Relaxed structures from a DFT study of these cases:
- trimethylaluminium adsorbed on a full inhibitor layer of butanethiol (bound by BuSH → C4H9* + S* + ½ H2; 2.7 per nm²) on bare W(110)
- the reaction AlMe3 → AlMe2* + Me* (AlMe3 = trimethylaluminium) at a full inhibitor layer of butanethiol (bound by BuSH → C4H9* + S* + ½ H2; 2.7 per nm²) on bare W(110)
- the reaction [S]* + AlMe3 → Me* + [S]AlMe2* (AlMe3 = trimethylaluminium) at a full inhibitor layer of butanethiol (bound by BuSH → C4H9* + S* + ½ H2; 2.7 per nm²) on bare W(110)
- the reaction AlMe3 → C3H8Al* + H* (by C-H scission; AlMe3 = trimethylaluminium) at a full inhibitor layer of butanethiol (bound by BuSH → C4H9* + S* + ½ H2; 2.7 per nm²) on bare W(110)
- trimethylaluminium adsorbed on a full inhibitor layer of butanethiol (bound by BuSH → C4H9* + S* + ½ H2; 2.7 per nm²), less one molecule per cell, on bare W(110)
- the reaction AlMe3 → AlMe2* + Me* (AlMe3 = trimethylaluminium) at a full inhibitor layer of butanethiol (bound by BuSH → C4H9* + S* + ½ H2; 2.7 per nm²), less one molecule per cell, on bare W(110)

They can include metastable forms and reference structures, such as a clean host or a free molecule. Learned potentials proposed many of the starting structures, and made any amorphous part.

A slab (AlC19H45S4W84), relaxed in r2SCAN+rVV10 with the first 42 atoms held:
153
Lattice="12.9382 0 0 -5.9863 11.47 0 0 0 25" pbc="T T F"
W 3.862 0.273 6
W 11.586 0.819 6
W 6.373 1.365 6
W 1.159 1.912 6
W 8.883 2.458 6
W 3.669 3.004 6
W -1.545 3.55 6
W 6.179 4.096 6
W 0.965 4.643 6
W 8.69 5.189 6
W 3.476 5.735 6
W -1.738 6.281 6
W 5.986 6.827 6
W 0.772 7.374 6
W 8.497 7.92 6
W 3.283 8.466 6
W -1.931 9.012 6
W 5.793 9.558 6
W 0.579 10.104 6
W -4.635 10.651 6
W 3.09 11.197 6
W 0 0 8.235
W 7.724 0.546 8.235
W 2.51 1.092 8.235
W 10.235 1.639 8.235
W 5.021 2.185 8.235
W -0.193 2.731 8.235
W 7.531 3.277 8.235
W 2.317 3.823 8.235
W 10.042 4.37 8.235
W 4.828 4.916 8.235
W -0.386 5.462 8.235
W 7.338 6.008 8.235
W 2.124 6.554 8.235
W -3.09 7.101 8.235
W 4.635 7.647 8.235
W -0.579 8.193 8.235
W 7.145 8.739 8.235
W 1.931 9.285 8.235
W -3.283 9.832 8.235
W 4.441 10.378 8.235
W -0.772 10.924 8.235
W 3.87 0.242 10.428
W -1.532 3.543 10.395
W 11.597 0.821 10.474
W 6.396 1.375 10.484
W 1.167 1.897 10.456
W 8.877 2.442 10.491
W 3.678 3.024 10.476
W 6.19 4.123 10.519
W 0.977 4.63 10.462
W 8.688 5.19 10.461
W 3.474 5.757 10.509
W -1.743 6.28 10.497
W 5.954 6.832 10.474
W 0.767 7.365 10.474
W 8.491 7.92 10.492
W 3.271 8.486 10.45
W -1.946 8.998 10.498
W 5.796 9.564 10.472
W 0.581 10.13 10.458
W -4.629 10.654 10.499
W 3.1 11.213 10.481
W 2.6 1.105 12.608
W 4.989 2.154 12.552
W -0.228 2.785 12.589
W 10.06 4.289 12.562
W -0.55 8.244 12.636
W 7.152 8.78 12.615
W 1.941 9.222 12.597
W 4.467 10.431 12.634
W 0.069 0.047 12.717
W 10.252 1.633 12.688
W 7.513 3.32 12.718
W 2.313 3.821 12.656
W -0.409 5.453 12.668
W 7.307 6.123 12.692
W 2.115 6.556 12.664
W 4.641 7.734 12.731
W -3.281 9.839 12.748
W -0.746 10.899 12.657
W 7.707 0.488 12.78
W 4.844 4.868 12.832
W -3.124 7.046 12.754
H 3.149 5.067 13.803
C 5.695 3.326 14.277
C 9.675 0.325 14.426
S 1.183 1.973 14.355
S 8.749 5.08 14.355
S -1.309 6.885 14.429
C 2.694 7.922 14.434
C -5.052 9.96 14.414
S 5.711 6.507 14.544
H 5.266 0 14.609
H 10.701 2.31 14.593
H 2.277 8.978 14.573
C 6.408 0.065 14.676
H 5.133 2.446 14.692
H 6.763 3.205 14.662
H 3.754 8.129 14.724
H -2.795 9.815 14.735
H 4.138 10.782 14.687
H -5.663 10.86 14.723
H 8.633 0.229 14.782
H 7.232 9.116 14.76
H 6.489 1.095 15.039
C 10.364 1.418 15.235
C -3.795 9.951 15.287
H 2.224 6.052 15.488
H 11.323 1.056 15.617
C 2.07 7.128 15.602
H 0.989 7.28 15.569
H 0.353 9.626 15.712
H -3.666 10.935 15.749
H -3.927 7.879 15.82
H 8.602 2.443 15.89
Al 5.202 4.514 15.86
C 0.745 10.636 15.877
H 2.596 4.002 16.021
H 1.827 10.525 16.019
C 9.516 2.035 16.338
C -3.825 8.84 16.335
H 10.594 3.913 16.406
H -1.686 8.734 16.639
C 3.483 4.008 16.655
H 7.595 4.979 16.854
H 8.207 8.973 16.938
H 9.204 1.239 17.025
H 3.627 2.973 16.999
C 2.598 7.554 16.974
H 2.608 8.648 17.031
H -0.924 11.346 17.032
C 10.267 3.125 17.089
H 3.638 7.228 17.086
C 6.622 4.643 17.215
C -2.598 8.837 17.231
C 0.16 11.236 17.157
H 6.539 0.785 17.269
H 11.155 2.721 17.58
H 3.267 4.593 17.551
H 6.765 3.667 17.697
H -2.528 9.762 17.808
H 9.635 3.584 17.85
H -2.631 8.003 17.934
H 6.306 5.334 18.005
H 0.702 7.328 17.988
H 1.718 5.898 18.067
C 1.735 6.989 18.094
H 0.044 9.428 18.348
C 0.464 10.433 18.411
H 1.542 10.33 18.56
H 2.093 7.301 19.077
H 0.05 10.912 19.3

A slab (AlC19H45S4W84), relaxed in r2SCAN+rVV10 with the first 42 atoms held:
153
Lattice="12.9382 0 0 -5.9863 11.47 0 0 0 25" pbc="T T F"
W 3.862 0.273 6
W 11.586 0.819 6
W 6.373 1.365 6
W 1.159 1.912 6
W 8.883 2.458 6
W 3.669 3.004 6
W -1.545 3.55 6
W 6.179 4.096 6
W 0.965 4.643 6
W 8.69 5.189 6
W 3.476 5.735 6
W -1.738 6.281 6
W 5.986 6.827 6
W 0.772 7.374 6
W 8.497 7.92 6
W 3.283 8.466 6
W -1.931 9.012 6
W 5.793 9.558 6
W 0.579 10.104 6
W -4.635 10.651 6
W 3.09 11.197 6
W 0 0 8.235
W 7.724 0.546 8.235
W 2.51 1.092 8.235
W 10.235 1.639 8.235
W 5.021 2.185 8.235
W -0.193 2.731 8.235
W 7.531 3.277 8.235
W 2.317 3.823 8.235
W 10.042 4.37 8.235
W 4.828 4.916 8.235
W -0.386 5.462 8.235
W 7.338 6.008 8.235
W 2.124 6.554 8.235
W -3.09 7.101 8.235
W 4.635 7.647 8.235
W -0.579 8.193 8.235
W 7.145 8.739 8.235
W 1.931 9.285 8.235
W -3.283 9.832 8.235
W 4.441 10.378 8.235
W -0.772 10.924 8.235
W -1.54 3.54 10.441
W 3.256 8.468 10.435
W 0.569 10.111 10.439
W 3.883 0.277 10.481
W 11.587 0.817 10.46
W 6.371 1.359 10.469
W 1.171 1.909 10.478
W 8.885 2.45 10.467
W 3.691 3.012 10.501
W 6.172 4.096 10.515
W 0.976 4.642 10.465
W 8.704 5.185 10.451
W 3.472 5.755 10.485
W -1.739 6.284 10.476
W 5.966 6.824 10.485
W 0.765 7.372 10.478
W 8.469 7.917 10.492
W -1.945 9.015 10.485
W 5.791 9.547 10.473
W -4.635 10.647 10.482
W 3.089 11.197 10.459
W 7.787 0.509 12.624
W 2.53 1.117 12.619
W -0.201 2.729 12.635
W 7.555 3.205 12.63
W 2.343 3.881 12.632
W 10.039 4.342 12.613
W -0.42 5.448 12.635
W -0.596 8.259 12.649
W 1.902 9.245 12.597
W 4.439 10.398 12.608
W -0.781 10.952 12.636
W 6.961 11.426 12.648
W 10.284 1.619 12.68
W 4.84 4.847 12.7
W 7.436 5.963 12.716
W 2.106 6.566 12.724
W -3.097 7.118 12.654
W 4.565 7.705 12.669
W 7.118 8.7 12.675
W -3.347 9.842 12.747
W 5.075 2.191 12.867
C 9.503 0.332 14.371
S 1.469 2.418 14.388
S -1.44 6.794 14.4
S 6.114 7.108 14.389
C -5.03 10.08 14.417
S 8.398 4.553 14.545
C 2.671 7.927 14.459
H 10.675 2.245 14.556
H 1.616 5.947 14.612
H 2.185 8.94 14.641
H -1.177 11.04 14.568
H 8.422 0.193 14.654
C 4.955 0.704 14.684
H -2.806 9.766 14.734
H 3.992 10.814 14.669
H -5.546 11.056 14.666
C 5.016 3.567 14.757
H 4.96 4.683 14.834
H 7.197 9.325 14.813
H 3.693 8.065 14.85
H 3.964 0.925 15.101
C 10.103 1.457 15.192
H 5.977 3.287 15.233
C 1.941 6.864 15.253
C -3.781 9.98 15.296
H 6.935 1.223 15.44
H 4.194 3.219 15.388
H 9.3 2.068 15.608
H 0.971 7.238 15.591
H 0.507 10.194 15.646
H 11.921 0.5 15.778
C 5.996 0.797 15.816
H -4.072 7.916 15.764
H -3.581 10.94 15.78
H 3.695 5.894 15.983
H -0.802 2.978 16.248
C 11.117 1.068 16.256
C -3.909 8.849 16.316
H 1.79 4.32 16.424
C 2.749 6.261 16.391
C 0.271 10.902 16.452
H 5.636 1.487 16.588
Al 7.339 4.393 16.563
H -1.797 8.53 16.674
H 8.122 9.035 16.902
H -0.663 10.544 16.896
H 10.633 0.393 16.972
C 11.681 2.291 16.966
C 2.012 5.142 17.11
H 3.002 7.067 17.089
H 2.334 11.183 17.066
H 5.522 6.111 17.224
H 7.097 6.871 17.196
C -2.712 8.711 17.241
H 8.236 2.029 17.374
H 10.893 2.83 17.496
H 1.063 5.498 17.52
C 6.576 5.947 17.453
C 1.377 10.871 17.496
H -0.491 2.012 17.692
C 7.857 2.963 17.778
H -2.572 9.612 17.843
H 2.606 4.742 17.933
H -2.849 7.871 17.925
H 1.51 9.862 17.893
H 7.15 0.065 18.336
H 7.006 2.728 18.425
H 8.63 3.385 18.433
H 6.663 5.787 18.533

A slab (C17H39S3W84), relaxed in r2SCAN+rVV10 with the first 42 atoms held:
143
Lattice="12.9382 0 0 -5.9863 11.47 0 0 0 25" pbc="T T F"
W 3.862 0.273 6
W 11.586 0.819 6
W 6.373 1.365 6
W 1.159 1.912 6
W 8.883 2.458 6
W 3.669 3.004 6
W -1.545 3.55 6
W 6.179 4.096 6
W 0.965 4.643 6
W 8.69 5.189 6
W 3.476 5.735 6
W -1.738 6.281 6
W 5.986 6.827 6
W 0.772 7.374 6
W 8.497 7.92 6
W 3.283 8.466 6
W -1.931 9.012 6
W 5.793 9.558 6
W 0.579 10.104 6
W -4.635 10.651 6
W 3.09 11.197 6
W 0 0 8.235
W 7.724 0.546 8.235
W 2.51 1.092 8.235
W 10.235 1.639 8.235
W 5.021 2.185 8.235
W -0.193 2.731 8.235
W 7.531 3.277 8.235
W 2.317 3.823 8.235
W 10.042 4.37 8.235
W 4.828 4.916 8.235
W -0.386 5.462 8.235
W 7.338 6.008 8.235
W 2.124 6.554 8.235
W -3.09 7.101 8.235
W 4.635 7.647 8.235
W -0.579 8.193 8.235
W 7.145 8.739 8.235
W 1.931 9.285 8.235
W -3.283 9.832 8.235
W 4.441 10.378 8.235
W -0.772 10.924 8.235
W 0.985 4.64 10.448
W 8.717 5.187 10.437
W 3.267 8.467 10.449
W 3.882 0.273 10.485
W 11.577 0.827 10.469
W 6.367 1.352 10.47
W 1.168 1.906 10.48
W 8.882 2.458 10.481
W 3.691 3.01 10.499
W -1.551 3.546 10.461
W 6.173 4.084 10.507
W 3.488 5.757 10.491
W -1.738 6.287 10.463
W 5.978 6.818 10.476
W 0.765 7.375 10.483
W 8.474 7.935 10.474
W -1.937 9.009 10.495
W 5.789 9.55 10.477
W 0.565 10.104 10.451
W -4.64 10.649 10.484
W 3.087 11.198 10.467
W 7.789 0.514 12.618
W 2.532 1.11 12.623
W -0.186 2.714 12.644
W 7.583 3.276 12.599
W 2.346 3.887 12.613
W 10.045 4.376 12.637
W -0.356 5.435 12.596
W 7.393 5.964 12.624
W -3.153 7.119 12.635
W 1.889 9.237 12.605
W 4.433 10.42 12.62
W -0.778 10.925 12.645
W 10.277 1.666 12.727
W 4.857 4.877 12.727
W 2.097 6.558 12.728
W 4.547 7.724 12.69
W -0.632 8.211 12.672
W 7.093 8.699 12.669
W 6.95 11.426 12.656
W 5.081 2.179 12.842
W -3.352 9.834 12.757
C 9.482 0.357 14.398
S 1.497 2.432 14.387
S -1.689 6.326 14.36
S 6.094 6.885 14.383
C -5.055 10.047 14.423
C 2.694 7.921 14.453
H 10.618 2.288 14.619
H 2.21 8.931 14.65
H -0.959 11.03 14.615
H 8.4 0.214 14.67
C 5.027 0.707 14.687
C 4.957 3.543 14.691
H 1.685 5.926 14.651
H -2.792 9.937 14.684
H 3.972 10.837 14.683
H -5.601 11.011 14.668
H 4.639 4.624 14.757
H 3.725 8.065 14.835
H 7.204 9.272 14.838
H 4.024 0.846 15.112
C 10.078 1.468 15.246
H 4.154 3.08 15.271
H 5.889 3.524 15.261
C 1.97 6.861 15.269
C -3.783 10.008 15.269
H 6.967 1.43 15.379
H 0.99 7.231 15.585
H 11.929 0.532 15.746
H 9.274 2.051 15.703
H -3.935 7.911 15.657
C 6.058 0.979 15.799
H -3.653 10.96 15.792
H 0.828 10.441 15.917
H 3.747 5.98 16.089
C -3.757 8.826 16.233
C 11.125 1.06 16.27
H -0.819 2.982 16.312
H -1.603 8.656 16.316
C 2.767 6.312 16.445
H 5.646 1.725 16.486
H 1.886 4.334 16.475
C 0.442 11.207 16.603
H -4.601 8.933 16.925
H 10.677 0.344 16.969
C 11.684 2.265 17.014
C -2.452 8.72 17.002
H -0.465 10.784 17.044
H 2.955 7.141 17.136
C 2.044 5.176 17.153
H 8.367 0.438 17.275
H 1.064 5.501 17.515
H 10.899 2.776 17.576
H -2.439 7.828 17.63
H -2.303 9.59 17.647
C 7.447 0.026 17.696
H -0.472 1.971 17.715
H 2.617 4.816 18.009
H 1.725 10.594 18.252
H 7.061 0.757 18.411

A molecule (AlC2H6S, net moment 1 μB), relaxed in r2SCAN+rVV10:
10
AlC2H6S
S 0.641 -0.091 -2.703
Al 0.15 -0.017 -0.584
C -0.79 1.568 0.053
H -1.78 1.647 -0.403
H -0.252 2.484 -0.203
H -0.921 1.543 1.137
C 0.665 -1.545 0.512
H 0.022 -2.404 0.299
H 1.69 -1.862 0.314
H 0.575 -1.322 1.577

A slab (AlC15H36S3W84), relaxed in r2SCAN+rVV10 with the first 42 atoms held:
139
Lattice="12.9382 0 0 -5.9863 11.47 0 0 0 25" pbc="T T F"
W 3.862 0.273 6
W 11.586 0.819 6
W 6.373 1.365 6
W 1.159 1.912 6
W 8.883 2.458 6
W 3.669 3.004 6
W -1.545 3.55 6
W 6.179 4.096 6
W 0.965 4.643 6
W 8.69 5.189 6
W 3.476 5.735 6
W -1.738 6.281 6
W 5.986 6.827 6
W 0.772 7.374 6
W 8.497 7.92 6
W 3.283 8.466 6
W -1.931 9.012 6
W 5.793 9.558 6
W 0.579 10.104 6
W -4.635 10.651 6
W 3.09 11.197 6
W 0 0 8.235
W 7.724 0.546 8.235
W 2.51 1.092 8.235
W 10.235 1.639 8.235
W 5.021 2.185 8.235
W -0.193 2.731 8.235
W 7.531 3.277 8.235
W 2.317 3.823 8.235
W 10.042 4.37 8.235
W 4.828 4.916 8.235
W -0.386 5.462 8.235
W 7.338 6.008 8.235
W 2.124 6.554 8.235
W -3.09 7.101 8.235
W 4.635 7.647 8.235
W -0.579 8.193 8.235
W 7.145 8.739 8.235
W 1.931 9.285 8.235
W -3.283 9.832 8.235
W 4.441 10.378 8.235
W -0.772 10.924 8.235
W -1.548 3.549 10.419
W 5.974 6.835 10.433
W 3.892 0.26 10.473
W 11.592 0.824 10.467
W 6.367 1.349 10.483
W 1.165 1.899 10.461
W 8.875 2.451 10.488
W 3.664 2.996 10.464
W 6.174 4.094 10.488
W 0.972 4.637 10.469
W 8.679 5.197 10.488
W 3.472 5.736 10.476
W -1.747 6.281 10.495
W 0.776 7.369 10.482
W 8.49 7.921 10.478
W 3.278 8.462 10.468
W -1.937 9.013 10.507
W 5.804 9.565 10.464
W 0.583 10.123 10.472
W -4.628 10.66 10.491
W 3.103 11.198 10.462
W 2.581 1.08 12.612
W -0.241 2.781 12.609
W 2.317 3.826 12.619
W 10.052 4.314 12.625
W 4.802 4.927 12.597
W -0.557 8.219 12.637
W 7.107 8.698 12.613
W 1.93 9.212 12.625
W 4.47 10.429 12.61
W 0.057 0.024 12.699
W 7.813 0.508 12.684
W 10.278 1.642 12.701
W 5.02 2.217 12.715
W 7.521 3.262 12.67
W -0.429 5.452 12.657
W 7.283 6.047 12.663
W 2.131 6.534 12.728
W -3.12 7.087 12.715
W 4.628 7.681 12.656
W -3.318 9.842 12.723
W -0.736 10.914 12.795
S 1.304 2.143 14.348
C 9.57 0.331 14.362
S 8.464 4.805 14.387
S -1.38 6.865 14.434
C 2.883 7.849 14.399
C -5.109 9.951 14.357
H 8.454 0.194 14.614
H 10.663 2.284 14.567
H 1.738 5.909 14.589
H 4.012 3.28 14.736
H 3.963 7.944 14.716
H 2.441 8.865 14.655
H 7.15 9.094 14.663
H 4.045 10.818 14.683
H 7.199 10.839 14.675
H -2.923 9.689 14.753
H -1.01 9.835 14.769
Al 6.218 1.133 14.872
C 4.801 2.644 15.148
C 10.111 1.474 15.197
C 2.203 6.777 15.227
C -0.661 10.768 15.242
C -3.899 9.908 15.286
H 9.281 2.053 15.602
H 5.482 3.306 15.689
H 3.985 5.686 15.673
H 1.304 7.18 15.702
H -3.739 10.896 15.728
H 11.956 0.579 15.82
H 0.189 10.419 15.836
H 4.263 2.013 15.87
H 8.79 7.859 15.856
H -1.464 11.092 15.909
H 2.039 4.173 16.209
C 3.107 6.057 16.216
C 11.119 1.117 16.277
H -0.849 3.053 16.3
C -4.026 8.825 16.357
C 7.113 1.365 16.633
H 7.527 2.367 16.784
H -1.92 8.551 16.79
H 7.898 0.637 16.858
C 2.396 4.917 16.927
H 3.472 6.793 16.941
H 7.984 9.015 16.909
H 10.639 0.426 16.98
C 11.623 2.357 17.002
C -2.848 8.78 17.317
H 6.332 1.23 17.392
H 10.799 2.88 17.494
H 1.531 5.281 17.487
H 3.064 4.41 17.625
H -0.574 2.1 17.76
H -2.717 9.736 17.83
H -2.999 8.009 18.074

A slab (AlC15H36S3W84), relaxed in r2SCAN+rVV10 with the first 42 atoms held:
139
Lattice="12.9382 0 0 -5.9863 11.47 0 0 0 25" pbc="T T F"
W 3.862 0.273 6
W 11.586 0.819 6
W 6.373 1.365 6
W 1.159 1.912 6
W 8.883 2.458 6
W 3.669 3.004 6
W -1.545 3.55 6
W 6.179 4.096 6
W 0.965 4.643 6
W 8.69 5.189 6
W 3.476 5.735 6
W -1.738 6.281 6
W 5.986 6.827 6
W 0.772 7.374 6
W 8.497 7.92 6
W 3.283 8.466 6
W -1.931 9.012 6
W 5.793 9.558 6
W 0.579 10.104 6
W -4.635 10.651 6
W 3.09 11.197 6
W 0 0 8.235
W 7.724 0.546 8.235
W 2.51 1.092 8.235
W 10.235 1.639 8.235
W 5.021 2.185 8.235
W -0.193 2.731 8.235
W 7.531 3.277 8.235
W 2.317 3.823 8.235
W 10.042 4.37 8.235
W 4.828 4.916 8.235
W -0.386 5.462 8.235
W 7.338 6.008 8.235
W 2.124 6.554 8.235
W -3.09 7.101 8.235
W 4.635 7.647 8.235
W -0.579 8.193 8.235
W 7.145 8.739 8.235
W 1.931 9.285 8.235
W -3.283 9.832 8.235
W 4.441 10.378 8.235
W -0.772 10.924 8.235
W -1.548 3.546 10.412
W 5.968 6.838 10.422
W 0.582 10.114 10.446
W 3.888 0.262 10.48
W 11.596 0.821 10.479
W 6.381 1.369 10.478
W 1.156 1.896 10.462
W 8.881 2.459 10.479
W 3.651 2.999 10.465
W 6.176 4.098 10.491
W 0.968 4.635 10.471
W 8.677 5.194 10.482
W 3.47 5.73 10.484
W -1.752 6.282 10.498
W 0.775 7.362 10.479
W 8.495 7.927 10.483
W 3.278 8.462 10.467
W -1.944 9.006 10.506
W 5.802 9.575 10.472
W -4.619 10.666 10.516
W 3.1 11.2 10.471
W 7.811 0.491 12.61
W -0.219 2.773 12.601
W 2.33 3.823 12.644
W 10.062 4.282 12.598
W 4.785 4.933 12.602
W 7.239 6.068 12.631
W -0.56 8.223 12.627
W 7.107 8.704 12.609
W 1.937 9.211 12.61
W 4.482 10.428 12.633
W 0.066 0.034 12.75
W 2.606 1.112 12.666
W 10.255 1.644 12.712
W 5.083 2.218 12.689
W 7.502 3.319 12.727
W -0.429 5.438 12.663
W 2.126 6.54 12.726
W -3.136 7.05 12.742
W 4.624 7.688 12.663
W -0.705 10.895 12.718
W -3.301 9.835 12.766
S 8.662 5.151 14.345
C 9.44 0.357 14.395
S 1.081 1.867 14.394
S -1.332 6.887 14.429
C 2.876 7.862 14.393
C -5.067 9.875 14.378
H 1.68 5.954 14.58
H 2.452 8.888 14.639
H 7.161 9.027 14.642
H 8.347 0.211 14.653
H 10.599 2.262 14.653
C 6.084 2.708 14.686
H 7.169 3.081 14.704
H 3.955 7.937 14.722
H 3.923 10.842 14.698
H 7.268 10.769 14.716
Al 4.234 0.822 14.848
H -2.897 9.525 14.828
H 0.02 9.91 14.782
H 5.579 3.501 15.249
C 2.156 6.815 15.217
C 10.022 1.47 15.259
C -3.885 9.751 15.34
C -0.491 10.738 15.288
H 6.252 1.866 15.374
H 9.21 2.068 15.683
H 3.854 5.623 15.739
H 1.256 7.25 15.662
H 8.734 7.686 15.835
H -3.73 10.707 15.846
H 11.804 0.457 15.86
H 0.282 11.267 15.856
H -1.164 10.252 16.005
H 1.803 4.257 16.247
C 2.99 6.07 16.246
C 11.002 1.031 16.336
H -0.859 2.906 16.409
C -4.08 8.634 16.368
C 3.7 1.479 16.625
H 3.46 2.543 16.565
H -2.004 8.273 16.87
H 7.914 8.831 16.89
H 10.484 0.348 17.02
H 2.818 0.985 17.043
C 2.169 5.005 16.957
H 3.382 6.798 16.965
C 11.581 2.216 17.094
H 4.514 1.356 17.347
H 1.298 5.448 17.447
C -2.939 8.539 17.367
H 10.795 2.77 17.613
H 2.756 4.486 17.716
H -0.623 1.895 17.835
H -2.79 9.488 17.89
H -3.144 7.773 18.116

A slab (AlC15H36S3W84), relaxed in r2SCAN+rVV10 with the first 42 atoms held:
139
Lattice="12.9382 0 0 -5.9863 11.47 0 0 0 25" pbc="T T F"
W 3.862 0.273 6
W 11.586 0.819 6
W 6.373 1.365 6
W 1.159 1.912 6
W 8.883 2.458 6
W 3.669 3.004 6
W -1.545 3.55 6
W 6.179 4.096 6
W 0.965 4.643 6
W 8.69 5.189 6
W 3.476 5.735 6
W -1.738 6.281 6
W 5.986 6.827 6
W 0.772 7.374 6
W 8.497 7.92 6
W 3.283 8.466 6
W -1.931 9.012 6
W 5.793 9.558 6
W 0.579 10.104 6
W -4.635 10.651 6
W 3.09 11.197 6
W 0 0 8.235
W 7.724 0.546 8.235
W 2.51 1.092 8.235
W 10.235 1.639 8.235
W 5.021 2.185 8.235
W -0.193 2.731 8.235
W 7.531 3.277 8.235
W 2.317 3.823 8.235
W 10.042 4.37 8.235
W 4.828 4.916 8.235
W -0.386 5.462 8.235
W 7.338 6.008 8.235
W 2.124 6.554 8.235
W -3.09 7.101 8.235
W 4.635 7.647 8.235
W -0.579 8.193 8.235
W 7.145 8.739 8.235
W 1.931 9.285 8.235
W -3.283 9.832 8.235
W 4.441 10.378 8.235
W -0.772 10.924 8.235
W -1.548 3.548 10.42
W 5.965 6.827 10.443
W 3.886 0.262 10.468
W 11.594 0.823 10.467
W 6.368 1.343 10.472
W 1.166 1.9 10.462
W 8.877 2.448 10.487
W 3.667 3.009 10.472
W 6.176 4.094 10.483
W 0.973 4.638 10.465
W 8.68 5.198 10.482
W 3.47 5.745 10.472
W -1.748 6.282 10.493
W 0.772 7.373 10.479
W 8.488 7.924 10.478
W 3.279 8.461 10.469
W -1.938 9.015 10.508
W 5.805 9.564 10.468
W 0.581 10.12 10.469
W -4.629 10.66 10.494
W 3.106 11.196 10.461
W 2.591 1.085 12.625
W -0.24 2.774 12.612
W 2.298 3.827 12.603
W 10.049 4.317 12.627
W -0.56 8.219 12.637
W 7.107 8.695 12.616
W 1.924 9.212 12.619
W 4.47 10.43 12.611
W 0.061 0.023 12.703
W 7.815 0.507 12.68
W 10.284 1.643 12.705
W 5.01 2.233 12.698
W 7.546 3.253 12.652
W 4.828 4.909 12.663
W -0.428 5.455 12.651
W 7.291 6.037 12.659
W 2.13 6.537 12.715
W -3.123 7.093 12.71
W 4.626 7.671 12.663
W -3.317 9.847 12.731
W -0.752 10.921 12.801
C 9.558 0.326 14.352
S 1.311 2.153 14.357
S 8.459 4.794 14.389
S -1.39 6.85 14.429
C 2.851 7.872 14.399
C -5.102 9.948 14.362
H 8.416 0.199 14.583
H 10.601 2.296 14.594
C 4.946 3.51 14.621
H 4.604 4.622 14.591
H 1.774 5.906 14.608
H 2.413 8.895 14.639
H 3.923 7.961 14.736
H 7.154 9.094 14.668
H 4.012 10.807 14.683
H 7.209 10.837 14.683
Al 6.206 1.047 14.775
H -2.912 9.691 14.757
H -0.965 9.723 14.894
C 10.075 1.462 15.212
H 4.123 3.112 15.225
C 2.132 6.826 15.23
H 5.83 3.605 15.254
C -3.891 9.901 15.29
C -0.642 10.695 15.279
H 9.233 2.014 15.634
H 1.182 7.226 15.593
H -3.732 10.886 15.739
H 11.933 0.578 15.805
H 8.793 7.848 15.844
H 0.248 10.441 15.866
H 3.935 5.93 15.972
H -1.426 11.054 15.951
C 11.096 1.102 16.279
H -0.883 3.042 16.31
H 2.094 4.23 16.261
C 2.952 6.215 16.358
C -4.023 8.81 16.353
C 6.744 1.639 16.581
H 7.262 2.601 16.603
H -1.924 8.513 16.806
H 7.983 8.998 16.9
H 10.631 0.397 16.978
C 11.598 2.338 17.011
C 2.258 5.022 16.997
H 7.397 0.898 17.055
H 3.128 7.002 17.101
H 5.86 1.732 17.222
C -2.854 8.753 17.323
H 1.282 5.304 17.399
H 10.776 2.853 17.514
H -0.591 2.079 17.761
H 2.854 4.607 17.812
H -2.718 9.708 17.837
H -3.022 7.985 18.08
